Relaxed point defects in Ba7Sr5Mo4N16 (P21)

Each is one defect in a periodic cell, named by the atoms that it adds and removes. Nearby atoms may have rearranged, and its site needn't be the most stable one. Unless it was free, the lattice is the bulk crystal's, which may come from another functional.

As in place of one Mo atom (AsBa14Mo7N32Sr10, charge -1), loosely relaxed in r2SCAN:
64
Lattice="10.0159 0 0.0034 0 10.6126 0 -0.0253 0 12.0148" pbc="T T T"
N 1.778 1.25 0.122
N 6.754 9.905 0.232
N 9.372 2.924 0.362
N 4.323 8.105 0.449
Sr 7.272 1.589 1.249
As 0.502 1.85 1.324
Sr 2.105 9.576 1.269
Ba 0.542 5.261 1.399
Ba 5.64 5.749 1.388
Mo 5.487 9.209 1.414
Sr 8.742 8.578 1.654
Ba 3.73 2.542 1.76
N 9.588 0.403 1.965
N 4.447 10.512 2.246
N 1.218 2.827 2.708
N 6.363 8.149 2.671
N 6.274 2.822 3.328
N 1.198 8.24 3.282
N 4.458 5.252 3.801
N 9.432 5.805 3.823
Ba 8.786 3.184 4.225
Ba 3.725 7.885 4.219
Ba 0.531 0.043 4.475
Ba 5.578 0.457 4.625
Mo 5.453 3.899 4.608
Mo 0.417 7.17 4.585
Sr 2.133 4.155 4.677
Sr 7.172 6.883 4.742
N 4.284 2.82 5.59
N 9.282 8.246 5.598
N 1.726 6.488 5.746
N 6.733 4.578 5.788
N 3.246 9.892 6.235
N 8.266 1.192 6.277
N 0.702 2.955 6.422
N 5.695 8.132 6.427
Sr 2.818 1.59 7.28
Sr 7.831 9.501 7.285
Mo 9.576 1.875 7.438
Ba 4.382 5.751 7.391
Mo 4.523 9.206 7.411
Ba 9.478 5.313 7.472
Ba 6.252 2.586 7.799
Ba 1.194 8.539 7.752
N 0.572 0.538 8.228
N 5.517 10.552 8.228
N 8.783 2.948 8.737
N 3.692 8.122 8.684
N 3.646 2.869 9.34
N 8.739 8.194 9.328
N 5.519 5.249 9.813
N 0.484 5.748 9.955
Ba 6.21 7.908 10.253
Sr 1.275 3.225 10.394
Ba 4.298 0.481 10.648
Mo 4.504 3.913 10.62
Ba 9.489 0.085 10.705
Mo 9.516 7.169 10.674
Sr 7.878 4.174 10.811
Sr 2.796 6.889 10.793
N 5.675 2.804 11.572
N 0.661 8.252 11.65
N 3.22 4.589 11.803
N 8.196 6.546 11.846

As in place of one Mo atom (AsBa14Mo7N32Sr10, charge +1, atomic moments summing to 1.2 μB), loosely relaxed in r2SCAN:
64
Lattice="10.0159 0 0.0034 0 10.6126 0 -0.0253 0 12.0148" pbc="T T T"
N 1.764 1.27 0.14
N 6.641 9.964 0.21
N 9.343 3.012 0.325
N 4.214 8.136 0.432
Sr 7.202 1.633 1.19
Sr 2.042 9.545 1.232
Mo 0.473 1.931 1.312
Ba 0.706 5.392 1.278
Ba 5.595 5.825 1.329
Mo 5.366 9.255 1.392
Sr 8.597 8.674 1.532
Ba 3.808 2.577 1.733
N 9.492 0.536 2.057
N 4.323 10.541 2.235
N 1.252 3.021 2.629
N 6.258 8.216 2.652
N 0.958 8.175 3.085
N 6.369 2.782 3.319
N 4.588 5.234 3.868
As 9.899 7.256 4.17
Ba 3.499 7.784 4.158
Ba 8.869 3.104 4.311
Ba 5.574 0.377 4.59
Mo 5.607 3.862 4.62
Ba 0.5 10.497 4.565
Sr 2.369 3.856 4.721
Sr 6.945 6.931 4.721
N 1.27 5.999 5.142
N 9.213 8.197 5.534
N 4.474 2.768 5.631
N 6.949 4.56 5.725
N 3.094 9.812 6.137
N 1.929 6.284 6.203
N 8.336 1.128 6.286
N 0.761 2.882 6.407
N 5.59 8.108 6.372
Sr 7.728 9.434 7.195
Sr 2.891 1.54 7.299
Mo 4.403 9.182 7.325
Mo 9.629 1.846 7.447
Ba 9.468 5.309 7.415
Ba 4.491 5.709 7.431
Ba 6.296 2.533 7.793
Ba 1.109 8.57 7.762
N 5.367 10.581 8.092
N 0.647 0.564 8.3
N 3.626 8.131 8.64
N 8.827 2.941 8.727
N 3.639 2.928 9.319
N 8.661 8.213 9.275
N 5.464 5.326 9.893
N 0.379 5.745 9.988
Ba 6.137 7.975 10.235
Sr 1.227 3.247 10.298
Ba 9.393 0.084 10.595
Ba 4.274 0.499 10.597
Mo 4.453 3.956 10.635
Mo 9.439 7.208 10.645
Sr 7.825 4.278 10.742
Sr 2.742 6.915 10.716
N 5.632 2.856 11.583
N 0.594 8.334 11.553
N 3.138 4.613 11.808
N 8.133 6.626 11.853

As in place of one Mo atom (AsBa14Mo7N32Sr10, charge +3), loosely relaxed in r2SCAN:
64
Lattice="10.0159 0 0.0034 0 10.6126 0 -0.0253 0 12.0148" pbc="T T T"
N 1.929 1.32 0.063
N 2.408 4.512 0.207
N 6.701 9.963 0.168
N 9.394 2.944 0.256
N 3.419 4.983 0.443
N 4.361 8.051 0.392
Sr 7.299 1.647 1.133
Mo 0.585 1.916 1.227
Sr 2.124 9.511 1.239
Mo 5.481 9.195 1.372
Ba 0.214 5.44 1.514
Ba 5.923 5.755 1.47
Sr 8.739 8.687 1.616
Ba 3.896 2.385 1.88
N 9.653 0.481 1.956
N 4.392 10.431 2.241
N 1.339 2.986 2.548
N 6.427 8.204 2.624
N 6.399 2.844 3.207
N 1.117 8.119 3.163
N 4.635 5.298 3.875
N 9.416 5.716 3.97
Ba 3.732 7.894 4.119
Ba 8.878 3.075 4.267
Ba 0.607 10.563 4.528
Ba 5.654 0.343 4.573
Mo 5.577 3.847 4.565
Sr 2.232 4.181 4.639
Mo 0.431 7.129 4.586
Sr 7.167 6.826 4.752
N 4.369 2.73 5.439
N 9.335 8.239 5.583
N 1.804 6.498 5.707
N 6.843 4.45 5.792
N 3.249 9.847 6.193
N 8.468 1.071 6.287
N 0.846 2.92 6.394
N 5.683 8.116 6.359
Sr 2.989 1.579 7.214
Ba 4.194 5.737 7.164
Sr 7.81 9.412 7.223
Ba 9.53 5.293 7.327
Mo 9.754 1.834 7.425
Mo 4.514 9.151 7.364
Ba 6.438 2.438 7.628
Ba 1.211 8.57 7.703
N 5.476 10.521 8.198
N 0.814 0.63 8.337
N 3.717 8.004 8.631
N 8.902 2.922 8.679
N 3.722 3.207 9.233
N 8.749 8.193 9.291
N 0.491 5.721 9.948
Sr 1.235 3.146 10.118
As 4.906 3.995 10.247
Ba 6.208 8.012 10.232
Ba 9.475 0.032 10.574
Ba 4.335 0.592 10.61
Mo 9.501 7.158 10.627
Sr 8.054 4.19 10.673
Sr 2.728 7.023 10.696
N 5.71 3.04 11.493
N 0.631 8.262 11.596
N 8.142 6.53 11.764

As in place of one Mo atom (AsBa14Mo7N32Sr10, atomic moments summing to 0.7 μB), loosely relaxed in r2SCAN:
64
Lattice="10.0159 0 0.0034 0 10.6126 0 -0.0253 0 12.0148" pbc="T T T"
N 1.779 1.219 0.162
N 6.765 9.897 0.215
N 9.342 2.977 0.368
N 4.319 8.107 0.444
Sr 7.188 1.584 1.229
Mo 0.473 1.866 1.334
Sr 2.14 9.494 1.295
Ba 5.625 5.764 1.368
Mo 5.503 9.2 1.401
Ba 0.622 5.375 1.477
Sr 8.743 8.603 1.644
Ba 3.78 2.569 1.768
N 9.49 0.465 2.067
N 4.482 10.524 2.221
N 1.255 2.885 2.681
N 6.378 8.137 2.662
N 1.123 8.184 3.212
N 6.284 2.824 3.323
N 4.417 5.209 3.766
N 9.679 5.707 4.109
Ba 3.723 7.84 4.17
Ba 8.783 3.167 4.299
Ba 5.582 0.449 4.63
Mo 5.452 3.9 4.6
As 0.413 7.274 4.587
Ba 0.541 10.589 4.567
Sr 2.136 4.179 4.722
Sr 7.255 6.897 4.747
N 4.293 2.815 5.584
N 9.313 8.29 5.578
N 1.654 6.507 5.735
N 6.726 4.596 5.779
N 3.205 9.838 6.197
N 8.27 1.201 6.288
N 0.724 2.942 6.447
N 5.69 8.11 6.38
Sr 7.841 9.474 7.229
Sr 2.831 1.56 7.268
Mo 9.585 1.871 7.449
Ba 9.445 5.338 7.372
Ba 4.437 5.735 7.388
Mo 4.511 9.179 7.364
Ba 6.253 2.563 7.785
Ba 1.181 8.535 7.77
N 0.568 0.514 8.231
N 5.489 10.544 8.17
N 3.704 8.101 8.653
N 8.795 2.935 8.756
N 3.622 2.859 9.344
N 8.734 8.208 9.339
N 5.487 5.259 9.827
N 0.484 5.77 9.921
Ba 6.212 7.912 10.244
Sr 1.244 3.275 10.355
Ba 9.423 0.041 10.628
Ba 4.324 0.464 10.623
Mo 4.478 3.906 10.621
Mo 9.523 7.17 10.677
Sr 7.835 4.227 10.759
Sr 2.804 6.88 10.765
N 5.659 2.811 11.575
N 0.669 8.274 11.631
N 3.191 4.578 11.801
N 8.224 6.54 11.872

As in place of one Mo atom (AsBa14Mo7N32Sr10, charge +2, atomic moments summing to 0.6 μB), loosely relaxed in r2SCAN:
64
Lattice="10.0159 0 0.0034 0 10.6126 0 -0.0253 0 12.0148" pbc="T T T"
N 1.754 1.269 0.14
N 6.633 9.971 0.169
N 9.314 2.955 0.318
N 4.211 8.151 0.392
Sr 7.171 1.629 1.183
Ba 0.732 5.363 1.192
Sr 2.028 9.535 1.181
Mo 0.462 1.912 1.316
Ba 5.57 5.823 1.275
Mo 5.374 9.257 1.356
Sr 8.592 8.674 1.521
Ba 3.778 2.577 1.71
N 9.52 0.489 2.08
N 4.315 10.519 2.218
N 1.229 3.023 2.625
N 6.267 8.216 2.618
N 0.962 7.972 3.027
N 6.305 2.809 3.295
N 4.512 5.277 3.788
Ba 3.619 7.89 4.044
Ba 8.805 3.083 4.277
As 0.1 7.059 4.277
Ba 0.527 10.471 4.547
Ba 5.52 0.447 4.554
Mo 5.522 3.91 4.563
Sr 2.245 4.045 4.672
Sr 6.97 6.93 4.665
N 9.283 8.029 5.528
N 4.343 2.851 5.552
N 6.861 4.587 5.697
N 2.201 6.379 5.974
N 3.066 9.807 6.103
N 8.375 1.1 6.244
N 5.605 8.137 6.289
N 0.695 2.985 6.39
N 1.855 5.874 6.978
Sr 2.867 1.596 7.236
Sr 7.721 9.415 7.16
Mo 4.403 9.186 7.268
Mo 9.617 1.88 7.432
Ba 4.646 5.717 7.438
Ba 9.177 5.366 7.538
Ba 6.255 2.505 7.76
Ba 1.096 8.688 7.828
N 5.382 10.573 8.029
N 0.679 0.642 8.296
N 3.638 8.141 8.588
N 8.747 2.91 8.712
N 8.627 8.131 9.201
N 3.663 2.913 9.274
N 5.512 5.311 9.898
N 0.31 5.694 10.064
Sr 1.243 3.219 10.246
Ba 6.11 7.989 10.211
Ba 9.361 0.134 10.587
Ba 4.252 0.509 10.55
Mo 4.456 3.941 10.599
Mo 9.403 7.203 10.638
Sr 2.736 6.893 10.654
Sr 7.816 4.264 10.766
N 0.585 8.35 11.488
N 5.609 2.84 11.567
N 3.123 4.599 11.746
N 8.11 6.657 11.872
